Relaxed structures from a DFT study of these cases:
- an O vacancy with added F near the interface of Al2O3 on GaN(0001)
- an O vacancy near the interface of Al2O3 on GaN(0001)

They can include metastable forms and reference structures, such as a clean host or a free molecule. Learned potentials proposed many of the starting structures, and made any amorphous part.

A periodic cell (Al52FGa75H4N75O79, charge -1), relaxed in r2SCAN:
286
Lattice="11.4785 0 0 -0.4415 11.47 0 -0.3313 -0.3754 23.6772" pbc="T T T"
N 2.558 4.021 0.028
N 8.765 2.469 0.124
N 10.973 4.797 0.131
N 7.889 5.512 0.062
N 0.813 10.085 0.064
N 6.56 0.18 0.237
N 0.357 1.695 0.184
N 4.785 6.285 0.224
N 6.991 8.564 0.165
N 3.922 9.368 0.215
N 1.707 7.068 0.258
N 10.071 7.831 0.287
N 9.174 10.899 0.291
Ga 5.179 1.494 0.664
Ga 2.185 2.219 0.657
Ga 7.376 3.751 0.676
Ga 4.323 4.476 0.74
Ga 2.565 10.647 0.736
Ga 8.319 0.742 0.849
Ga 10.501 3.019 0.768
Ga 1.256 5.24 0.776
Ga 9.601 6.009 0.809
Ga 6.59 6.762 0.795
Ga 3.497 7.58 0.838
Ga 0.363 8.355 0.84
Ga 5.69 9.835 0.83
Ga 10.988 11.346 0.793
Ga 8.714 9.089 0.883
N 5.197 1.451 2.662
N 2.124 2.214 2.652
N 10.514 2.98 2.723
N 7.407 3.738 2.682
N 4.317 4.497 2.714
N 1.242 5.269 2.732
N 2.553 10.635 2.709
N 10.965 11.384 2.74
N 8.298 0.7 2.78
N 9.625 6.023 2.763
N 6.547 6.798 2.754
N 3.446 7.572 2.774
N 0.365 8.334 2.776
N 8.738 9.098 2.81
N 5.662 9.863 2.77
Ga 3.44 0.951 3.329
Ga 0.369 1.707 3.346
Ga 5.649 3.224 3.327
Ga 2.558 3.982 3.35
Ga 6.516 0.195 3.364
Ga 8.736 2.493 3.368
Ga 10.957 4.757 3.38
Ga 7.854 5.505 3.367
Ga 4.774 6.279 3.357
Ga 1.682 7.045 3.393
Ga 10.069 7.809 3.393
Ga 6.97 8.579 3.411
Ga 3.879 9.368 3.37
Ga 0.807 10.119 3.393
Ga 9.189 10.893 3.393
N 6.516 0.188 5.317
N 3.423 0.944 5.295
N 0.347 1.698 5.309
N 8.737 2.475 5.328
N 5.642 3.23 5.292
N 2.539 3.989 5.314
N 10.943 4.754 5.337
N 7.849 5.52 5.321
N 4.76 6.295 5.315
N 1.664 7.044 5.342
N 10.061 7.811 5.343
N 3.868 9.361 5.325
N 0.784 10.108 5.34
N 9.181 10.885 5.345
N 6.966 8.594 5.355
Ga 5.184 1.455 5.942
Ga 4.313 4.504 5.921
Ga 3.431 7.571 5.95
Ga 11.389 -0.081 5.979
Ga 8.284 0.685 5.96
Ga 2.102 2.207 5.965
Ga 10.506 2.968 5.969
Ga 7.402 3.742 5.954
Ga 1.223 5.264 5.984
Ga 9.611 6.027 5.967
Ga 6.529 6.8 5.954
Ga 0.344 8.322 5.982
Ga 8.745 9.094 5.976
Ga 5.633 9.877 5.961
Ga 2.544 10.635 5.963
N -0.09 -0.098 7.933
N 8.275 0.669 7.915
N 5.162 1.458 7.89
N 2.081 2.204 7.926
N 10.5 2.956 7.93
N 7.395 3.744 7.906
N 4.301 4.516 7.866
N 9.596 6.023 7.917
N 6.529 6.817 7.901
N 3.416 7.575 7.901
N 0.335 8.31 7.934
N 8.753 9.086 7.924
N 5.622 9.889 7.909
N 2.524 10.63 7.911
N 1.203 5.265 7.954
Ga 8.719 2.454 8.535
Ga 5.613 3.239 8.509
Ga 2.557 3.987 8.532
Ga 4.755 6.301 8.494
Ga 6.965 8.621 8.52
Ga 3.853 9.366 8.536
Ga 6.49 0.211 8.564
Ga 3.41 0.933 8.566
Ga 0.326 1.668 8.606
Ga 10.892 4.75 8.576
Ga 7.832 5.532 8.56
Ga 1.664 7.059 8.578
Ga 10.056 7.788 8.593
Ga 0.779 10.081 8.594
Ga 9.178 10.876 8.568
N 5.59 3.263 10.439
N 4.761 6.321 10.419
N 6.444 0.267 10.518
N 3.372 0.926 10.517
N 8.704 2.454 10.47
N 2.575 3.986 10.486
N 10.855 4.742 10.547
N 7.798 5.536 10.522
N 10.054 7.75 10.547
N 6.964 8.673 10.452
N 3.837 9.378 10.474
N 0.785 10.014 10.546
N 9.187 10.877 10.509
N 0.303 1.628 10.591
N 1.678 7.035 10.561
Ga 7.358 3.723 11.041
Ga 1.2 5.222 11.005
Ga 2.082 2.214 11.141
Ga 10.441 2.926 11.131
Ga 4.338 4.566 11.092
Ga 6.493 6.873 11.071
Ga 3.47 7.593 11.089
Ga 8.751 9.104 11.103
Ga 5.607 9.932 11.072
Ga 8.255 0.667 11.164
Ga 5.089 1.542 11.19
Ga 2.513 10.611 11.184
Ga 9.521 6.015 11.291
Ga 0.321 8.244 11.272
Ga -0.537 11.258 11.262
H 8.306 0.579 12.69
O 1.073 5.03 12.832
O 6.577 7.372 12.835
O 7.237 3.371 12.857
O 3.864 7.533 12.887
O 9.049 8.932 12.926
O 5.311 10.003 12.888
O 4.627 2.041 12.955
O 1.792 2.445 12.953
O 10.33 3.021 13.05
O 4.684 4.798 12.953
O -0.267 10.625 13.019
O 2.521 10.833 13.06
O 9.035 6.104 13.155
O 0.21 7.838 13.178
Al 0.481 3.561 13.749
Al 8.135 7.636 13.681
Al 5.544 3.349 13.781
Al 5.299 8.38 13.811
Al 8.651 2.913 13.87
Al 3.975 6.112 13.941
Al 0.793 6.352 13.966
Al 4.099 10.855 13.957
Al 10.549 9.185 14.076
Al 1.056 11.188 14.238
Al 2.903 2.378 14.365
O 8.532 1.312 14.677
O 2.386 6.237 14.78
O 0.234 0.895 14.866
O -0.292 5.18 14.859
O 6.959 8.604 14.853
O 5.405 0.51 14.991
Al 9.356 5.709 14.963
O 4.23 9.398 14.973
O 4.111 3.535 15.07
O 5.073 6.874 15.052
O 9.663 7.613 15.114
O 2.949 0.753 15.16
O 6.632 2.976 15.201
O 1.397 3.123 15.248
O 8.936 3.998 15.175
O 0.659 9.729 15.238
O 9.398 10.247 15.194
Al 10.029 0.514 15.258
Al 6.917 1.168 15.555
O 7.504 5.933 15.658
Al 7.939 9.628 15.949
Al 6.489 7.313 16.13
Al 7.415 4.211 16.286
Al 0.547 1.945 16.378
Al 4.362 0.879 16.545
Al 2.357 6.541 16.537
O 7.149 11.074 16.495
O 10.255 1.463 16.723
Al -0.14 4.98 16.698
Al 4.038 9.156 16.664
Al 4.227 3.914 16.817
O 2.507 8.284 16.836
O 9.723 5.777 16.93
Al 0.969 9.305 16.924
O 0.704 6.442 16.953
Al 9.654 7.587 17.057
O 7.983 8.259 17.081
O 6.052 1.449 17.182
F 1.324 0.627 17.28
O 5.316 8.067 17.342
O 5.872 4.473 17.362
O 3.24 5.304 17.412
O 10.778 8.932 17.447
O 3.946 10.749 17.441
O 3.627 2.347 17.455
O 0.146 3.416 17.465
O 8.474 3.794 17.748
Al 7.054 0.346 18.022
Al 9.485 2.401 17.983
O 1.55 9.92 18.556
O 8.444 1.099 18.679
Al 9.104 5.305 18.691
O 9.72 7.171 18.962
Al 5.101 7.7 19.064
Al 10.311 9.362 19.127
Al 5.919 4.637 19.175
O 5.903 10.757 19.224
Al 1.511 0.071 19.317
Al 3.246 2.377 19.281
O 10.791 4.914 19.349
O -0.645 11.073 19.34
Al 0.427 3.264 19.42
Al 2.966 5.489 19.391
O 4.709 6.035 19.42
O 1.693 6.739 19.437
O 3.751 8.803 19.421
O 8.701 10.102 19.382
Al 4.103 10.621 19.36
O 1.482 1.8 19.463
O 10.387 2.251 19.488
O 2.231 3.939 19.489
O 3.51 0.55 19.635
Al 9.822 0.525 19.681
O 4.899 3.282 19.728
O 7.561 5.19 19.703
Al 1.93 8.505 19.676
Al -0.167 6.632 19.76
O 6.522 8.104 19.946
Al 7.128 9.698 19.875
O 0.095 8.509 20.103
O 1.184 11.111 21.202
O 0.519 3.608 21.35
O 9.317 0.633 21.422
O 6.764 2.081 21.38
O 3.058 5.284 21.386
O 4.029 10.585 21.369
O 3.439 2.32 21.484
O 10.782 6.298 21.514
O 2.052 8.61 21.504
Al 3.203 0.443 21.632
Al 5.289 2.966 21.562
O 8.971 3.875 21.602
O 5.837 4.804 21.594
Al 7.623 5.147 21.649
O 7.25 9.774 21.647
O 8.039 6.931 21.732
Al 2.249 3.719 21.751
O 4.867 7.66 21.773
O 10.039 9.262 21.781
Al 0.493 9.562 21.797
Al 8.379 2.148 21.91
Al 10.622 4.517 21.916
Al 6.654 8.083 21.898
Al 4.521 5.927 22.047
Al 3.674 8.99 22.037
Al 9.657 7.519 22.13
Al 8.78 10.481 22.147
H 0.003 1.306 22.839
H 6.257 -0.232 22.893
H 1.399 6.727 22.914
N 3.122 0.529 23.633
N 5.283 2.877 23.658

A periodic cell (Al52FGa75H4N75O79, charge -1), relaxed in HSE06:
286
Lattice="11.4785 0 0 -0.4415 11.47 0 -0.3313 -0.3754 23.6772" pbc="T T T"
N 2.554 4.015 0.034
N 8.763 2.463 0.132
N 10.971 4.791 0.134
N 7.885 5.507 0.068
N 0.809 10.08 0.069
N 6.556 0.175 0.244
N 0.354 1.69 0.193
N 4.779 6.281 0.225
N 6.986 8.561 0.168
N 3.917 9.363 0.214
N 1.703 7.064 0.264
N 10.067 7.826 0.288
N 9.171 10.894 0.29
Ga 5.175 1.489 0.667
Ga 2.182 2.213 0.662
Ga 7.373 3.747 0.677
Ga 4.319 4.474 0.742
Ga 2.562 10.642 0.736
Ga 10.498 3.015 0.773
Ga 1.253 5.236 0.779
Ga 9.599 6.004 0.808
Ga 6.585 6.758 0.793
Ga 3.493 7.577 0.84
Ga 0.358 8.35 0.842
Ga 5.684 9.831 0.831
Ga 10.983 11.342 0.796
Ga 8.315 0.735 0.852
Ga 8.71 9.085 0.881
N 5.194 1.447 2.665
N 2.121 2.21 2.656
N 10.511 2.977 2.727
N 7.404 3.734 2.684
N 4.313 4.494 2.716
N 1.239 5.265 2.735
N 2.549 10.63 2.71
N 10.961 11.379 2.743
N 8.295 0.696 2.782
N 9.622 6.019 2.763
N 6.543 6.794 2.753
N 3.443 7.568 2.775
N 0.361 8.33 2.778
N 8.734 9.094 2.809
N 5.657 9.859 2.771
Ga 3.437 0.946 3.331
Ga 0.366 1.703 3.348
Ga 5.645 3.22 3.327
Ga 6.513 0.191 3.365
Ga 8.733 2.489 3.368
Ga 2.555 3.978 3.352
Ga 10.954 4.754 3.381
Ga 7.851 5.502 3.365
Ga 4.771 6.275 3.357
Ga 1.679 7.041 3.394
Ga 10.065 7.806 3.392
Ga 6.966 8.575 3.409
Ga 3.875 9.364 3.372
Ga 0.804 10.115 3.394
Ga 9.186 10.888 3.394
N 6.513 0.184 5.317
N 3.42 0.94 5.297
N 0.345 1.694 5.311
N 8.735 2.471 5.328
N 5.639 3.227 5.292
N 2.536 3.985 5.316
N 10.941 4.751 5.338
N 7.846 5.517 5.32
N 4.757 6.291 5.315
N 1.662 7.041 5.343
N 10.059 7.808 5.343
N 3.865 9.358 5.325
N 0.782 10.105 5.341
N 9.179 10.881 5.345
N 6.964 8.59 5.353
Ga 5.181 1.451 5.942
Ga 4.31 4.501 5.921
Ga 11.387 -0.084 5.98
Ga 8.282 0.682 5.958
Ga 2.099 2.203 5.965
Ga 10.504 2.964 5.969
Ga 7.399 3.739 5.951
Ga 1.221 5.261 5.984
Ga 9.608 6.024 5.965
Ga 6.526 6.796 5.952
Ga 3.429 7.567 5.95
Ga 0.341 8.319 5.981
Ga 8.742 9.09 5.974
Ga 5.631 9.873 5.958
Ga 2.542 10.631 5.964
N -0.091 -0.1 7.934
N 8.274 0.667 7.913
N 5.16 1.454 7.889
N 2.08 2.201 7.927
N 10.5 2.953 7.929
N 7.393 3.742 7.902
N 4.297 4.513 7.865
N 9.594 6.02 7.915
N 6.526 6.814 7.899
N 3.414 7.572 7.902
N 0.333 8.308 7.933
N 8.751 9.084 7.923
N 5.62 9.885 7.906
N 2.522 10.627 7.911
N 1.201 5.262 7.954
Ga 8.717 2.454 8.529
Ga 5.611 3.237 8.504
Ga 2.554 3.983 8.533
Ga 4.753 6.297 8.493
Ga 6.962 8.618 8.517
Ga 3.851 9.363 8.534
Ga 6.49 0.207 8.558
Ga 3.407 0.931 8.566
Ga 0.326 1.666 8.608
Ga 10.89 4.747 8.574
Ga 7.83 5.529 8.557
Ga 1.662 7.056 8.576
Ga 10.054 7.785 8.589
Ga 0.778 10.079 8.594
Ga 9.177 10.873 8.565
N 5.59 3.262 10.432
N 4.761 6.315 10.418
N 6.963 8.672 10.448
N 6.446 0.261 10.511
N 3.37 0.925 10.516
N 8.704 2.457 10.462
N 2.572 3.985 10.487
N 10.852 4.741 10.544
N 7.795 5.534 10.519
N 10.053 7.748 10.543
N 3.834 9.376 10.472
N 0.786 10.01 10.547
N 9.187 10.873 10.506
N 0.304 1.627 10.594
N 1.676 7.032 10.559
Ga 7.355 3.721 11.038
Ga 1.197 5.22 11.004
Ga 8.255 0.67 11.149
Ga 2.083 2.214 11.149
Ga 10.438 2.925 11.129
Ga 4.338 4.56 11.093
Ga 6.493 6.872 11.068
Ga 3.469 7.589 11.083
Ga 8.75 9.1 11.098
Ga 5.605 9.928 11.069
Ga 5.095 1.538 11.178
Ga 2.512 10.611 11.185
Ga 9.517 6.014 11.286
Ga 0.319 8.24 11.269
Ga -0.537 11.254 11.258
H 8.312 0.603 12.682
O 1.059 5.031 12.831
O 6.579 7.375 12.83
O 4.656 2.018 12.939
O 7.234 3.373 12.853
O 3.868 7.526 12.88
O 9.051 8.929 12.92
O 5.303 9.998 12.885
O 1.795 2.457 12.963
O 10.324 3.021 13.047
O 4.67 4.783 12.959
O -0.265 10.621 13.017
O 2.518 10.831 13.064
O 9.031 6.107 13.152
O 0.208 7.834 13.177
Al 0.468 3.565 13.747
Al 8.136 7.637 13.679
Al 5.535 3.33 13.778
Al 5.297 8.376 13.808
Al 8.639 2.911 13.868
Al 3.976 6.112 13.936
Al 0.788 6.35 13.966
Al 4.097 10.85 13.955
Al 10.547 9.183 14.07
Al 1.05 11.179 14.244
Al 2.868 2.378 14.4
O 8.524 1.307 14.669
O 2.386 6.233 14.774
O 6.959 8.6 14.849
O 0.225 0.887 14.864
O -0.3 5.18 14.854
O 5.396 0.502 14.997
Al 9.345 5.71 14.961
O 5.073 6.875 15.045
O 4.23 9.393 14.972
O 4.104 3.51 15.078
O 9.65 7.61 15.114
Al 10.018 0.507 15.25
O 2.935 0.751 15.168
O 6.63 2.97 15.198
O 8.927 3.999 15.17
O 0.65 9.722 15.242
O 9.396 10.242 15.185
O 1.366 3.122 15.256
Al 6.913 1.161 15.551
O 7.498 5.929 15.67
Al 7.942 9.62 15.94
Al 6.486 7.314 16.125
Al 7.415 4.205 16.288
Al 0.522 1.934 16.377
Al 4.365 0.87 16.547
Al 2.358 6.527 16.533
O 7.157 11.069 16.486
O 10.24 1.453 16.712
Al -0.15 4.969 16.69
Al 4.032 9.147 16.662
Al 4.234 3.899 16.824
O 2.501 8.272 16.831
O 9.721 5.77 16.926
O 0.709 6.417 16.95
Al 0.961 9.286 16.923
Al 9.641 7.576 17.06
O 7.976 8.26 17.078
O 6.057 1.433 17.177
F 1.306 0.639 17.289
O 5.309 8.058 17.341
O 5.874 4.456 17.371
O 3.247 5.294 17.407
O 3.942 10.739 17.442
O 3.638 2.335 17.465
O 0.111 3.403 17.466
O 10.772 8.915 17.451
O 8.479 3.788 17.748
Al 7.065 0.334 18.014
Al 9.5 2.401 17.981
O 1.536 9.911 18.553
O 8.452 1.092 18.673
Al 9.104 5.293 18.694
O 9.713 7.147 18.958
Al 5.093 7.697 19.065
Al 10.317 9.365 19.127
Al 5.915 4.631 19.183
O 5.906 10.75 19.218
Al 1.509 0.066 19.325
Al 3.244 2.371 19.288
O -0.648 11.071 19.346
Al 0.425 3.256 19.427
O 10.787 4.902 19.358
Al 2.963 5.48 19.391
O 4.704 6.031 19.42
O 1.688 6.733 19.439
O 3.743 8.8 19.421
O 8.704 10.093 19.396
Al 4.102 10.614 19.357
O 1.485 1.794 19.479
O 10.388 2.241 19.492
O 2.225 3.932 19.48
O 3.504 0.539 19.638
Al 9.817 0.522 19.685
O 4.893 3.282 19.738
O 7.56 5.176 19.709
Al 1.921 8.499 19.676
Al -0.175 6.622 19.757
Al 7.127 9.693 19.879
O 6.509 8.104 19.951
O 0.086 8.498 20.104
O 1.182 11.101 21.204
O 9.307 0.628 21.424
O 6.762 2.091 21.392
O 0.521 3.609 21.354
O 3.06 5.268 21.384
O 4.023 10.578 21.368
O 3.437 2.312 21.487
O 10.772 6.293 21.514
O 2.044 8.605 21.503
Al 3.199 0.434 21.631
Al 5.286 2.968 21.57
O 8.97 3.87 21.612
O 5.834 4.804 21.598
O 7.249 9.765 21.649
Al 7.62 5.139 21.653
O 8.032 6.926 21.735
Al 2.249 3.709 21.758
O 4.86 7.655 21.777
O 10.04 9.256 21.788
Al 0.489 9.556 21.802
Al 8.374 2.146 21.92
Al 10.62 4.513 21.916
Al 6.648 8.077 21.901
Al 4.516 5.921 22.047
Al 3.666 8.986 22.035
Al 9.651 7.513 22.131
Al 8.779 10.473 22.145
H 6.253 -0.238 22.902
H -0.002 1.302 22.85
H 1.393 6.723 22.923
N 3.118 0.525 23.637
N 5.278 2.873 23.666
